Crystal record: Li2SrTe2 (P-3m1)

This crystal was derived from Li2SrSe2 (P-3m1; itself a constructed crystal) by replacing Se by Te.

Method
VASP relaxed the cell in r2SCAN, with PBE PAW potentials (Li_sv, Sr_sv, Te), a 520 eV cutoff, Gaussian smearing of 0.02 eV. That geometry also served for G0W0@r2SCAN (VASP). A copy was also relaxed with PBEsol (GPAW).

Computing times, on virtual CPUs of a shared AMD EPYC server
Method | k-points | One run
r2SCAN (VASP) | 7×7×4 | not given
PBEsol (GPAW) | 7×7×4 | 24 s on 2 CPUs
SCAN (GPAW) | 7×7×4 | 64 s on 2 CPUs
mBEEF (VASP) | 7×7×4 | not given
DD-r2SCANH (VASP) | 4×4×2 | not given
HSE06 (VASP) | 4×4×2 | not given
G0W0@r2SCAN (VASP) | 4×4×2 | not given
evGW0@PBEsol (VASP) | 4×4×2 | not given
G0W0+BSE (VASP) | 8×8×4 | not given
One run is the wall time to compute the 5-atom cell from scratch, at fixed geometry with those k-points, plus any analysis of its bands, orbitals and charges, which differs between methods. One run of DD-r2SCANH (VASP) leaves out the run for its permittivity. The time of a method with +BSE in its name includes its semilocal bands and screening, but not the run whose gap it borrows.

The G0W0@r2SCAN gap is rough, as its basis and k-mesh aren't fully converged. Spin-orbit coupling is left out of the properties listed below, though the crystal holds Te. For the thermal conductivity, force constants were fitted to randomly displaced supercells, with k-meshes of their own, for the phonons' Boltzmann equation with three-phonon, four-phonon and isotope scattering. The crystal is perfect, ordered and at its 0 K volume, and conduction and scattering by electrons are left out. With PBEsol, half of about 90 measured crystals came within a fifth and nine in ten within a factor of 1.7, not counting the softest and most anharmonic, for which no value is given.

Structure
Trigonal, P-3m1 (No. 164), with a = 4.658 Å, c = 7.690 Å
Li 2d (1/3, 2/3, 0.378)
Te 2d (2/3, 1/3, 0.257)
Sr 1a (0, 0, 0)

Stability
At 0 K, PBEsol finds no imaginary vibration at the zone centre.

Properties
Band gap (eV): r2SCAN gives 2.83, G0W0@r2SCAN gives 3.87, PBEsol gives 2.31
Formation energy (eV/atom): r2SCAN gives −1.545, PBEsol gives −1.302
Volume per atom (Å³): r2SCAN gives 28.90, PBEsol gives 27.98
Mean lattice thermal conductivity at 300 K (W/(m K)): PBEsol gives 6.26

In r2SCAN the gap is indirect; the valence edge is mainly Te p; the conduction edge is mainly Sr d. The self-consistent evGW0@PBEsol in the program VASP gives a band gap of 3.73 eV. Excitons were added by the Bethe-Salpeter equation (G0W0+BSE, in VASP), on r2SCAN bands moved rigidly to the gap of G0W0@r2SCAN. In tests, such excitons' binding energies lay 10 to 90% above those of published calculations. The ions are held still. In a polar crystal their screening weakens the real binding, at times severalfold if it is well under 1 eV. The equation's k-mesh and limited bands can put its refractive index 5% off, or 10% near the absorption edge. Too narrow a borrowed gap puts the excitons too low by as much, and an index too high. In G0W0+BSE, the lowest direct exciton's binding energy is 0.45 eV, the lowest bright exciton's energy is 4.14 eV and the mean refractive index at 589 nm is 2.43. The binding energy counts from the smallest direct gap, and that exciton is dark or weak.